Relaxed structures from a DFT study of SiMe3Cl adsorbed on bare AlN(10-10)

They can include metastable forms and reference structures, such as a clean host or a free molecule. Learned potentials proposed many of the starting structures, and made any amorphous part.

A slab (Al48C3ClH9N48Si), relaxed in r2SCAN+rVV10 with the first 48 atoms held:
110
Lattice="10.556 0 0 -4.6852 8.7729 0 0 0 30" pbc="T T F"
N 8.3 0.931 5.001
N 0.482 2.393 5
N 3.22 3.856 5
N 5.958 5.318 5
N -1.861 6.78 5
N 0.877 8.242 5
Al 1.306 0.851 5.201
Al 4.044 2.313 5.201
Al 6.782 3.775 5.202
Al -1.037 5.237 5.201
Al 1.701 6.699 5.201
Al 4.439 8.161 5.201
Al 6.656 0.716 5.763
N 3.024 0.928 5.84
Al -1.162 2.178 5.763
N 5.762 2.39 5.841
Al 1.576 3.64 5.763
N -2.057 3.853 5.841
Al 4.313 5.102 5.763
N 0.681 5.315 5.84
Al -3.505 6.564 5.763
N 3.419 6.777 5.84
Al -0.767 8.026 5.763
N -4.399 8.239 5.84
N 6.92 0.221 7.64
N -0.898 1.683 7.64
N 1.84 3.146 7.64
N 4.577 4.608 7.64
N -3.241 6.07 7.64
N -0.503 7.532 7.64
Al -0.009 0.019 7.68
Al 2.728 1.482 7.68
Al 5.466 2.944 7.681
Al -2.352 4.406 7.681
Al 0.386 5.868 7.68
Al 3.123 7.33 7.68
Al 5.277 0.003 8.512
N 1.644 0.218 8.535
Al 8.015 1.465 8.512
N 4.381 1.681 8.535
Al 0.197 2.927 8.512
N 7.119 3.143 8.536
Al 2.934 4.389 8.512
N -0.699 4.605 8.535
Al 5.673 5.851 8.512
N 2.038 6.067 8.535
Al -2.146 7.314 8.512
N 4.777 7.529 8.535
Al 1.369 0.733 10.344
N 8.289 0.948 10.321
Al 4.106 2.194 10.345
N 0.472 2.412 10.322
Al 6.842 3.662 10.348
N 3.212 3.874 10.321
Al -0.976 5.122 10.346
N 5.952 5.34 10.326
Al 1.761 6.586 10.347
N -1.869 6.796 10.319
Al 4.502 8.043 10.345
N 0.861 8.259 10.326
Al 6.634 0.749 11.172
N 3.011 0.951 11.213
Al -1.183 2.214 11.171
N 5.748 2.414 11.221
Al 1.557 3.677 11.171
N -2.071 3.877 11.219
Al 4.297 5.138 11.172
N 0.668 5.34 11.219
Al -3.51 6.602 11.192
N 3.406 6.801 11.221
Al -0.796 8.052 11.192
N -4.411 8.262 11.213
N 6.931 0.199 13.014
N 9.667 1.655 13.006
N 1.858 3.122 13.006
N 4.589 4.586 13.014
N -3.22 6.061 13.023
N -0.508 7.509 13.023
Al 2.74 1.437 13.078
Al 5.48 2.909 13.097
Al -2.336 4.381 13.096
Al 0.397 5.841 13.096
Al 3.143 7.299 13.097
Al -4.665 8.758 13.077
Al 5.208 0.114 13.642
Al 7.95 1.588 13.64
Al 0.139 3.035 13.636
Al 2.869 4.511 13.641
Al 5.618 5.97 13.64
Al -2.201 7.416 13.796
N 1.644 0.216 13.868
N 4.384 1.659 13.864
N 7.126 3.129 13.865
N -0.683 4.575 13.854
N 2.046 6.053 13.865
N 4.792 7.514 13.863
H 2.92 1.287 16.047
H 5.838 8.398 16.049
Cl -1.824 6.707 16.084
C 2.932 1.015 17.104
C 6.075 8.257 17.105
H 3.974 0.944 17.422
H 5.594 7.334 17.437
Si -2.66 8.208 17.405
H 10.326 0.311 17.676
H 2.458 1.815 17.682
C -2.25 7.476 19.066
H -2.716 6.499 19.198
H -1.173 7.366 19.2
H -2.621 8.135 19.856

A slab (Al48C3ClH9N48Si), relaxed in r2SCAN+rVV10 with the first 48 atoms held:
110
Lattice="10.556 0 0 -4.6852 8.7729 0 0 0 30" pbc="T T F"
N 8.3 0.931 5.001
N 0.482 2.393 5
N 3.22 3.856 5
N 5.958 5.318 5
N -1.861 6.78 5
N 0.877 8.242 5
Al 1.306 0.851 5.201
Al 4.044 2.313 5.201
Al 6.782 3.775 5.202
Al -1.037 5.237 5.201
Al 1.701 6.699 5.201
Al 4.439 8.161 5.201
Al 6.656 0.716 5.763
N 3.024 0.928 5.84
Al -1.162 2.178 5.763
N 5.762 2.39 5.841
Al 1.576 3.64 5.763
N -2.057 3.853 5.841
Al 4.313 5.102 5.763
N 0.681 5.315 5.84
Al -3.505 6.564 5.763
N 3.419 6.777 5.84
Al -0.767 8.026 5.763
N -4.399 8.239 5.84
N 6.92 0.221 7.64
N -0.898 1.683 7.64
N 1.84 3.146 7.64
N 4.577 4.608 7.64
N -3.241 6.07 7.64
N -0.503 7.532 7.64
Al -0.009 0.019 7.68
Al 2.728 1.482 7.68
Al 5.466 2.944 7.681
Al -2.352 4.406 7.681
Al 0.386 5.868 7.68
Al 3.123 7.33 7.68
Al 5.277 0.003 8.512
N 1.644 0.218 8.535
Al 8.015 1.465 8.512
N 4.381 1.681 8.535
Al 0.197 2.927 8.512
N 7.119 3.143 8.536
Al 2.934 4.389 8.512
N -0.699 4.605 8.535
Al 5.673 5.851 8.512
N 2.038 6.067 8.535
Al -2.146 7.314 8.512
N 4.777 7.529 8.535
Al 1.365 0.737 10.344
N 8.297 0.954 10.325
Al 4.102 2.201 10.343
N 0.475 2.413 10.323
Al 6.843 3.658 10.345
N 3.202 3.872 10.327
Al -0.974 5.117 10.346
N 5.942 5.333 10.322
Al 1.766 6.58 10.345
N -1.872 6.796 10.32
Al 4.502 8.048 10.347
N 0.871 8.261 10.319
Al 6.643 0.752 11.169
N 3.011 0.953 11.215
Al -1.169 2.217 11.192
N 5.746 2.413 11.219
Al 1.55 3.67 11.203
N 8.483 3.873 11.214
Al 4.287 5.133 11.18
N 0.671 5.338 11.21
Al 7.027 6.598 11.168
N 3.408 6.802 11.219
Al -0.785 8.062 11.164
N -4.411 8.265 11.223
N 6.936 0.204 13.009
N -0.875 1.673 13.029
N 1.841 3.123 13.043
N 4.58 4.581 13.02
N 7.318 6.04 12.999
N -0.485 7.512 12.995
Al 2.738 1.446 13.079
Al 5.484 2.911 13.088
Al -2.33 4.372 13.084
Al 0.404 5.832 13.077
Al 3.138 7.297 13.092
Al -4.674 8.766 13.104
Al 5.218 0.116 13.632
Al 7.96 1.587 13.643
Al 5.604 5.969 13.638
Al -2.2 7.409 13.624
Al 2.867 4.505 13.698
Al 0.135 3.043 13.778
N -0.7 4.611 13.842
N 1.671 0.181 13.864
N 4.388 1.657 13.868
N 7.126 3.126 13.864
N 2.04 6.062 13.859
N 4.785 7.513 13.867
H 3.552 3.071 15.332
H 2.561 4.567 15.91
H 2.67 0.397 16.166
Cl 0.184 2.412 16.195
C 3.14 3.666 16.173
H 4.004 4.004 16.751
C 2.733 0.779 17.189
Si 2.085 2.504 17.172
H 3.776 0.762 17.515
H 2.145 0.133 17.844
C 1.669 3.202 18.839
H 1.242 4.202 18.75
H 0.955 2.568 19.366
H 2.574 3.27 19.45

A slab (Al48C3ClH9N48Si), relaxed in r2SCAN+rVV10 with the first 48 atoms held:
110
Lattice="10.556 0 0 -4.6852 8.7729 0 0 0 30" pbc="T T F"
N 8.3 0.931 5.001
N 0.482 2.393 5
N 3.22 3.856 5
N 5.958 5.318 5
N -1.861 6.78 5
N 0.877 8.242 5
Al 1.306 0.851 5.201
Al 4.044 2.313 5.201
Al 6.782 3.775 5.202
Al -1.037 5.237 5.201
Al 1.701 6.699 5.201
Al 4.439 8.161 5.201
Al 6.656 0.716 5.763
N 3.024 0.928 5.84
Al -1.162 2.178 5.763
N 5.762 2.39 5.841
Al 1.576 3.64 5.763
N -2.057 3.853 5.841
Al 4.313 5.102 5.763
N 0.681 5.315 5.84
Al -3.505 6.564 5.763
N 3.419 6.777 5.84
Al -0.767 8.026 5.763
N -4.399 8.239 5.84
N 6.92 0.221 7.64
N -0.898 1.683 7.64
N 1.84 3.146 7.64
N 4.577 4.608 7.64
N -3.241 6.07 7.64
N -0.503 7.532 7.64
Al -0.009 0.019 7.68
Al 2.728 1.482 7.68
Al 5.466 2.944 7.681
Al -2.352 4.406 7.681
Al 0.386 5.868 7.68
Al 3.123 7.33 7.68
Al 5.277 0.003 8.512
N 1.644 0.218 8.535
Al 8.015 1.465 8.512
N 4.381 1.681 8.535
Al 0.197 2.927 8.512
N 7.119 3.143 8.536
Al 2.934 4.389 8.512
N -0.699 4.605 8.535
Al 5.673 5.851 8.512
N 2.038 6.067 8.535
Al -2.146 7.314 8.512
N 4.777 7.529 8.535
Al 1.368 0.735 10.342
N 8.293 0.96 10.326
Al 4.107 2.204 10.34
N 0.474 2.409 10.313
Al 6.852 3.66 10.349
N 3.2 3.877 10.326
Al -0.978 5.128 10.336
N 5.955 5.335 10.326
Al 1.757 6.576 10.348
N -1.871 6.799 10.319
Al 4.494 8.048 10.339
N 0.864 8.254 10.326
Al 6.64 0.749 11.171
N 3.017 0.963 11.197
Al -1.156 2.21 11.2
N 5.754 2.416 11.213
Al 1.545 3.652 11.2
N -2.045 3.883 11.236
Al 4.294 5.134 11.171
N 0.649 5.322 11.236
Al -3.519 6.611 11.185
N 3.401 6.797 11.213
Al -0.798 8.065 11.185
N 6.131 8.264 11.197
N 6.935 0.192 13.013
N -0.88 1.702 13.02
N 1.814 3.14 13.02
N 4.594 4.579 13.013
N -3.21 6.033 13.015
N -0.49 7.486 13.015
Al 0.008 0.004 13.067
Al 2.731 1.458 13.067
Al 5.486 2.904 13.088
Al 8.198 4.353 13.061
Al 0.433 5.843 13.061
Al 3.145 7.291 13.088
Al 5.208 0.117 13.627
Al 5.616 5.972 13.627
Al 7.969 1.567 13.654
Al 2.876 4.484 13.654
Al -2.201 7.417 13.744
N 1.658 0.191 13.754
N 4.384 1.658 13.838
N 4.794 7.514 13.838
N 7.136 3.111 13.85
N 2.056 6.035 13.851
Al 0.212 2.898 13.96
N -0.707 4.62 14.044
Si -0.995 5.16 15.713
H -2.985 6.992 15.729
H -1.409 7.833 15.728
C -1.907 6.869 15.916
Cl 0.544 2.277 16.002
H 7.338 4.226 16.307
H 1.018 6.487 16.312
H 8.594 3.052 16.663
C 8.356 4.113 16.683
H 1.295 4.789 16.661
C 0.545 5.577 16.684
H -1.899 6.856 17.011
H -2.173 4.444 17.726
H 0.255 5.733 17.728

A slab (Al48C3ClH9N48Si), relaxed in r2SCAN+rVV10 with the first 48 atoms held:
110
Lattice="10.556 0 0 -4.6852 8.7729 0 0 0 30" pbc="T T F"
N 8.3 0.931 5.001
N 0.482 2.393 5
N 3.22 3.856 5
N 5.958 5.318 5
N -1.861 6.78 5
N 0.877 8.242 5
Al 1.306 0.851 5.201
Al 4.044 2.313 5.201
Al 6.782 3.775 5.202
Al -1.037 5.237 5.201
Al 1.701 6.699 5.201
Al 4.439 8.161 5.201
Al 6.656 0.716 5.763
N 3.024 0.928 5.84
Al -1.162 2.178 5.763
N 5.762 2.39 5.841
Al 1.576 3.64 5.763
N -2.057 3.853 5.841
Al 4.313 5.102 5.763
N 0.681 5.315 5.84
Al -3.505 6.564 5.763
N 3.419 6.777 5.84
Al -0.767 8.026 5.763
N -4.399 8.239 5.84
N 6.92 0.221 7.64
N -0.898 1.683 7.64
N 1.84 3.146 7.64
N 4.577 4.608 7.64
N -3.241 6.07 7.64
N -0.503 7.532 7.64
Al -0.009 0.019 7.68
Al 2.728 1.482 7.68
Al 5.466 2.944 7.681
Al -2.352 4.406 7.681
Al 0.386 5.868 7.68
Al 3.123 7.33 7.68
Al 5.277 0.003 8.512
N 1.644 0.218 8.535
Al 8.015 1.465 8.512
N 4.381 1.681 8.535
Al 0.197 2.927 8.512
N 7.119 3.143 8.536
Al 2.934 4.389 8.512
N -0.699 4.605 8.535
Al 5.673 5.851 8.512
N 2.038 6.067 8.535
Al -2.146 7.314 8.512
N 4.777 7.529 8.535
Al 1.367 0.743 10.342
N 8.296 0.957 10.323
Al 4.105 2.204 10.346
N 0.481 2.421 10.326
Al 6.839 3.661 10.345
N 3.206 3.874 10.32
Al -0.977 5.126 10.331
N 5.945 5.333 10.327
Al 1.766 6.574 10.347
N -1.878 6.797 10.323
Al 4.498 8.043 10.341
N 0.863 8.252 10.323
Al 6.634 0.752 11.167
N 3.006 0.957 11.214
Al -1.163 2.213 11.177
N 5.754 2.417 11.211
Al 1.579 3.67 11.222
N -2.054 3.885 11.23
Al 4.283 5.122 11.21
N 0.649 5.322 11.219
Al 7.021 6.599 11.174
N 3.41 6.797 11.199
Al -0.795 8.069 11.169
N -4.412 8.266 11.214
N 6.944 0.18 12.985
N -0.884 1.678 13.014
N 1.861 3.159 13.045
Al 8.181 4.363 13.048
N 4.581 4.585 13.02
Al 0.446 5.849 13.035
N -3.224 6.049 13.037
N -0.516 7.477 13.008
Al 2.759 1.482 13.092
Al 5.469 2.913 13.101
Al 3.143 7.272 13.069
Al 5.864 8.76 13.077
Al 5.236 0.071 13.636
Al 7.948 1.557 13.62
Al -2.237 7.48 13.629
Al 5.591 5.955 13.675
N 4.421 1.607 13.809
Al 0.214 2.929 13.771
N 7.144 3.107 13.843
N 2.035 6.062 13.813
N 4.785 7.514 13.846
N 1.631 0.247 13.855
Al 2.918 4.487 13.943
N -0.69 4.576 13.946
H 0.827 2.235 15.597
Si -0.711 4.544 15.708
Cl 3.307 3.961 16.02
C -0.006 2.777 16.101
H 7.458 3.877 16.117
H -0.809 2.048 16.238
H 1.304 5.961 16.157
H -2.839 5.614 16.339
H -0.218 6.839 16.381
C -2.398 4.62 16.497
C 0.286 5.876 16.532
H 0.482 2.923 17.071
H -2.289 4.51 17.58
H 0.302 5.699 17.611
